Relaxed crystal structures

LiNb2Se4 (P-3m1), relaxed in r2SCAN:
{"group": "P-3m1", "cell": {"a": 3.509, "c": 13.474}, "sites": [["Li", "1a", 0, 0, 0], ["Nb", "2d", "2/3", "1/3", 0.2553], ["Se", "2d", "1/3", "2/3", 0.1304], ["Se", "2d", "1/3", "2/3", 0.3756]]}

Nb2HSe4 (P-6m2), relaxed in r2SCAN:
{"group": "P-6m2", "cell": {"a": 3.459, "c": 13.779}, "sites": [["Nb", "1a", 0, 0, 0], ["Nb", "1b", 0, 0, 0.5], ["H", "1e", "2/3", "1/3", 0], ["Se", "2h", "1/3", "2/3", 0.1267], ["Se", "2i", "2/3", "1/3", 0.3783]]}

NaNb2Se4 (P-3m1), relaxed in r2SCAN:
{"group": "P-3m1", "cell": {"a": 3.538, "c": 14.033}, "sites": [["Na", "1a", 0, 0, 0], ["Nb", "2d", "2/3", "1/3", 0.2661], ["Se", "2d", "1/3", "2/3", 0.1476], ["Se", "2d", "1/3", "2/3", 0.3808]]}

Ti2Nb4O2N5 (P-3m1), relaxed in r2SCAN:
{"group": "P-3m1", "cell": {"a": 2.988, "c": 18.037}, "sites": [["N", "1a", 0, 0, 0], ["Nb", "2d", "1/3", "2/3", 0.0772], ["N", "2c", 0, 0, 0.1544], ["Nb", "2d", "2/3", "1/3", 0.2319], ["N", "2c", 0, 0, 0.3069], ["Ti", "2d", "1/3", "2/3", 0.3769], ["O", "2d", "2/3", "1/3", 0.4272]]}

Nb2HSe4 (Pmma), relaxed in r2SCAN:
{"group": "Pmma", "cell": {"a": 13.595, "b": 3.47, "c": 6.016}, "sites": [["Nb", "2e", 0.25, 0, -0.0083], ["Nb", "2f", 0.25, 0.5, 0.5079], ["H", "2e", 0.25, 0, 0.6657], ["Se", "4i", 0.127, 0, 0.3277], ["Se", "4j", 0.123, 0.5, 0.8374]]}

KNb2Se4 (P-3m1), relaxed in r2SCAN:
{"group": "P-3m1", "cell": {"a": 3.567, "c": 14.694}, "sites": [["K", "1a", 0, 0, 0], ["Nb", "2d", "2/3", "1/3", 0.2769], ["Se", "2d", "1/3", "2/3", 0.1649], ["Se", "2d", "1/3", "2/3", 0.386]]}

LiNb2Se4 (Pnnm), relaxed in r2SCAN:
{"group": "Pnnm", "cell": {"a": 13.601, "b": 6.059, "c": 3.508}, "sites": [["Li", "2a", 0, 0, 0], ["Nb", "4g", 0.2503, -0.0028, 0], ["Se", "4g", 0.1289, 0.3327, 0], ["Se", "4g", 0.3716, 0.329, 0]]}
